Relaxed surfaces of AlZn2 (I4/mmm)

Miller indices refer to the conventional cell with roughly a = 2.8 Å, c = 11.7 Å. A slab's termination, or an adsorbate's site, needn't be the most stable one. Unless it was free, the lattice is the bulk crystal's, which may come from another functional.

A (100) slab (6 Al and 12 Zn atoms), relaxed in RPBE:
18
Lattice="2.8397 0 0 0 12.096 0 0 0 21.0392" pbc="T T F"
Al 0 0 7.006
Zn 0 4.055 7.025
Zn 0 8.041 7.025
Zn 1.42 2.045 8.273
Al 1.42 6.048 8.333
Zn 1.42 10.051 8.273
Al 0 0 9.793
Zn 0 4.042 9.897
Zn 0 8.054 9.897
Zn 1.42 2.006 11.142
Zn 1.42 10.09 11.142
Al 1.42 6.048 11.246
Al 0 0 12.706
Zn 0 4.003 12.766
Zn 0 8.093 12.766
Zn 1.42 1.993 14.014
Al 1.42 6.048 14.034
Zn 1.42 10.103 14.014

A (100) slab with Cl added as an adsorbate (18 Al, 1 Cl and 36 Zn atoms), relaxed in RPBE with the first 27 atoms held:
55
Lattice="8.5191 0 0 0 12.096 0 0 0 21.0392" pbc="T T F"
Al 0 0 5.756
Al 2.84 0 5.756
Al 5.679 0 5.756
Zn 0 4.055 5.775
Zn 2.84 4.055 5.775
Zn 5.679 4.055 5.775
Zn 0 8.041 5.775
Zn 2.84 8.041 5.775
Zn 5.679 8.041 5.775
Zn 1.42 2.045 7.023
Zn 4.26 2.045 7.023
Zn 7.099 2.045 7.023
Zn 1.42 10.051 7.023
Zn 4.26 10.051 7.023
Zn 7.099 10.051 7.023
Al 1.42 6.048 7.083
Al 4.26 6.048 7.083
Al 7.099 6.048 7.083
Al 0 0 8.543
Al 2.84 0 8.543
Al 5.679 0 8.543
Zn 0 4.042 8.647
Zn 2.84 4.042 8.647
Zn 5.679 4.042 8.647
Zn 0 8.054 8.647
Zn 2.84 8.054 8.647
Zn 5.679 8.054 8.647
Zn 4.26 1.998 9.9
Zn 1.43 10.065 9.884
Zn 4.26 10.064 9.872
Zn 7.088 10.065 9.885
Zn 1.412 2.02 9.959
Zn 7.108 2.02 9.959
Al 1.423 6.06 9.982
Al 4.26 6.062 9.987
Al 7.096 6.06 9.983
Al 0 12.057 11.34
Zn 0 3.993 11.426
Al 2.846 12.065 11.427
Al 5.673 12.065 11.428
Zn 2.86 4.008 11.492
Zn 5.659 4.008 11.491
Zn 2.832 8.111 11.544
Zn 5.686 8.111 11.545
Zn 8.518 8.086 11.559
Zn 4.26 1.944 12.748
Zn 1.386 10.13 12.734
Zn 4.258 10.103 12.728
Zn 7.132 10.131 12.737
Zn 1.677 1.991 12.789
Zn 6.842 1.992 12.789
Al 1.413 6.012 12.763
Al 7.106 6.011 12.763
Al 4.259 6.057 12.768
Cl 0 1.96 14.505

A (100) slab with Cl added as an adsorbate (18 Al, 1 Cl and 36 Zn atoms), relaxed in RPBE with the first 27 atoms held:
55
Lattice="8.5191 0 0 0 12.096 0 0 0 21.0392" pbc="T T F"
Al 0 0 5.756
Al 2.84 0 5.756
Al 5.679 0 5.756
Zn 0 4.055 5.775
Zn 2.84 4.055 5.775
Zn 5.679 4.055 5.775
Zn 0 8.041 5.775
Zn 2.84 8.041 5.775
Zn 5.679 8.041 5.775
Zn 1.42 2.045 7.023
Zn 4.26 2.045 7.023
Zn 7.099 2.045 7.023
Zn 1.42 10.051 7.023
Zn 4.26 10.051 7.023
Zn 7.099 10.051 7.023
Al 1.42 6.048 7.083
Al 4.26 6.048 7.083
Al 7.099 6.048 7.083
Al 0 0 8.543
Al 2.84 0 8.543
Al 5.679 0 8.543
Zn 0 4.042 8.647
Zn 2.84 4.042 8.647
Zn 5.679 4.042 8.647
Zn 0 8.054 8.647
Zn 2.84 8.054 8.647
Zn 5.679 8.054 8.647
Zn 1.42 2.015 9.916
Zn 4.254 2.007 9.909
Zn 7.104 2.007 9.909
Zn 1.42 10.079 9.915
Zn 4.253 10.087 9.908
Zn 7.105 10.087 9.908
Al 1.42 6.048 10.018
Al 4.26 6.048 9.958
Al 7.099 6.048 9.958
Al 2.841 0 11.45
Al 5.679 -0.001 11.459
Al 8.518 0 11.45
Zn 5.679 3.974 11.483
Zn 5.679 8.118 11.486
Zn 0.011 4.041 11.603
Zn 2.829 4.041 11.603
Zn 0.011 8.049 11.61
Zn 2.829 8.049 11.61
Zn 1.42 1.98 12.744
Zn 4.259 1.984 12.743
Zn 7.099 1.984 12.743
Al 4.31 6.044 12.725
Al 7.049 6.044 12.725
Zn 1.42 10.114 12.739
Zn 4.258 10.11 12.739
Zn 7.101 10.11 12.739
Al 1.42 6.039 12.987
Cl 1.42 6.022 15.167

A (100) slab with OH added as an adsorbate (18 Al, 1 H, 1 O and 36 Zn atoms), relaxed in RPBE with the first 27 atoms held:
56
Lattice="8.5191 0 0 0 12.096 0 0 0 21.0392" pbc="T T F"
Al 0 0 5.756
Al 2.84 0 5.756
Al 5.679 0 5.756
Zn 0 4.055 5.775
Zn 2.84 4.055 5.775
Zn 5.679 4.055 5.775
Zn 0 8.041 5.775
Zn 2.84 8.041 5.775
Zn 5.679 8.041 5.775
Zn 1.42 2.045 7.023
Zn 4.26 2.045 7.023
Zn 7.099 2.045 7.023
Zn 1.42 10.051 7.023
Zn 4.26 10.051 7.023
Zn 7.099 10.051 7.023
Al 1.42 6.048 7.083
Al 4.26 6.048 7.083
Al 7.099 6.048 7.083
Al 0 0 8.543
Al 2.84 0 8.543
Al 5.679 0 8.543
Zn 0 4.042 8.647
Zn 2.84 4.042 8.647
Zn 5.679 4.042 8.647
Zn 0 8.054 8.647
Zn 2.84 8.054 8.647
Zn 5.679 8.054 8.647
Zn 1.426 1.99 9.895
Zn 4.26 1.998 9.893
Zn 7.093 1.99 9.895
Zn 1.435 10.101 9.882
Zn 4.26 10.073 9.894
Zn 7.084 10.101 9.882
Al 4.26 6.043 10.031
Al 1.407 6.053 9.964
Al 7.112 6.053 9.964
Zn 0 3.951 11.404
Zn 0 8.156 11.375
Al 0 12.081 11.431
Al 2.843 12.082 11.434
Al 5.676 12.082 11.434
Zn 2.858 3.899 11.513
Zn 5.661 3.899 11.513
Zn 2.835 8.126 11.538
Zn 5.684 8.126 11.538
Al 1.564 5.988 12.678
Al 6.955 5.988 12.678
Zn 1.403 10.108 12.74
Zn 4.26 10.119 12.739
Zn 7.116 10.108 12.74
Zn 4.26 1.923 12.765
Zn 1.396 1.955 12.754
Zn 7.123 1.955 12.754
Al 4.26 6.015 12.804
O 0 6.072 13.822
H 0 6.746 14.528

A (100) slab with OH added as an adsorbate (18 Al, 1 H, 1 O and 36 Zn atoms), relaxed in RPBE with the first 27 atoms held:
56
Lattice="8.5191 0 0 0 12.096 0 0 0 21.0392" pbc="T T F"
Al 0 0 5.756
Al 2.84 0 5.756
Al 5.679 0 5.756
Zn 0 4.055 5.775
Zn 2.84 4.055 5.775
Zn 5.679 4.055 5.775
Zn 0 8.041 5.775
Zn 2.84 8.041 5.775
Zn 5.679 8.041 5.775
Zn 1.42 2.045 7.023
Zn 4.26 2.045 7.023
Zn 7.099 2.045 7.023
Zn 1.42 10.051 7.023
Zn 4.26 10.051 7.023
Zn 7.099 10.051 7.023
Al 1.42 6.048 7.083
Al 4.26 6.048 7.083
Al 7.099 6.048 7.083
Al 0 0 8.543
Al 2.84 0 8.543
Al 5.679 0 8.543
Zn 0 4.042 8.647
Zn 2.84 4.042 8.647
Zn 5.679 4.042 8.647
Zn 0 8.054 8.647
Zn 2.84 8.054 8.647
Zn 5.679 8.054 8.647
Zn 1.42 2.016 9.914
Zn 4.253 2.008 9.908
Zn 7.105 2.008 9.907
Zn 1.42 10.079 9.914
Zn 4.254 10.087 9.907
Zn 7.106 10.088 9.907
Al 1.422 6.047 10.038
Al 4.259 6.048 9.966
Al 7.104 6.048 9.964
Al 8.518 0.001 11.453
Zn 5.679 3.983 11.48
Zn 5.682 8.113 11.478
Al 2.841 12.095 11.452
Al 5.679 12.094 11.459
Zn 2.826 4.048 11.604
Zn 0.012 4.055 11.615
Zn 0.015 8.036 11.619
Zn 2.825 8.047 11.605
Zn 1.42 1.987 12.737
Zn 4.258 1.989 12.735
Zn 7.098 1.99 12.734
Al 4.307 6.05 12.735
Al 7.043 6.047 12.741
Zn 1.419 10.109 12.735
Zn 4.26 10.105 12.733
Zn 7.101 10.105 12.732
Al 1.417 6.045 13.05
O 1.271 6.026 14.792
H 2.075 6.028 15.332

A (100) slab (18 Al and 36 Zn atoms), relaxed in RPBE with the first 27 atoms held:
54
Lattice="8.5191 0 0 0 12.096 0 0 0 21.0392" pbc="T T F"
Al 0 0 5.756
Al 2.84 0 5.756
Al 5.679 0 5.756
Zn 0 4.055 5.775
Zn 2.84 4.055 5.775
Zn 5.679 4.055 5.775
Zn 0 8.041 5.775
Zn 2.84 8.041 5.775
Zn 5.679 8.041 5.775
Zn 1.42 2.045 7.023
Zn 4.26 2.045 7.023
Zn 7.099 2.045 7.023
Zn 1.42 10.051 7.023
Zn 4.26 10.051 7.023
Zn 7.099 10.051 7.023
Al 1.42 6.048 7.083
Al 4.26 6.048 7.083
Al 7.099 6.048 7.083
Al 0 0 8.543
Al 2.84 0 8.543
Al 5.679 0 8.543
Zn 0 4.042 8.647
Zn 2.84 4.042 8.647
Zn 5.679 4.042 8.647
Zn 0 8.054 8.647
Zn 2.84 8.054 8.647
Zn 5.679 8.054 8.647
Zn 1.421 2.008 9.896
Zn 4.26 2.007 9.895
Zn 7.098 2.008 9.896
Zn 1.422 10.092 9.897
Zn 4.26 10.089 9.897
Zn 7.097 10.092 9.897
Al 1.421 6.048 9.992
Al 4.26 6.048 9.99
Al 7.098 6.048 9.992
Al 0 0.003 11.436
Al 2.839 0.005 11.441
Al 5.68 0.005 11.441
Zn 0 4.002 11.532
Zn 2.838 3.996 11.542
Zn 5.681 3.996 11.542
Zn 0 8.117 11.522
Zn 2.837 8.12 11.528
Zn 5.682 8.12 11.528
Zn 1.414 1.98 12.729
Zn 4.26 1.98 12.727
Zn 7.105 1.98 12.729
Zn 1.416 10.129 12.736
Zn 4.26 10.128 12.733
Zn 7.103 10.129 12.736
Al 1.418 6.063 12.767
Al 4.26 6.061 12.758
Al 7.101 6.063 12.767
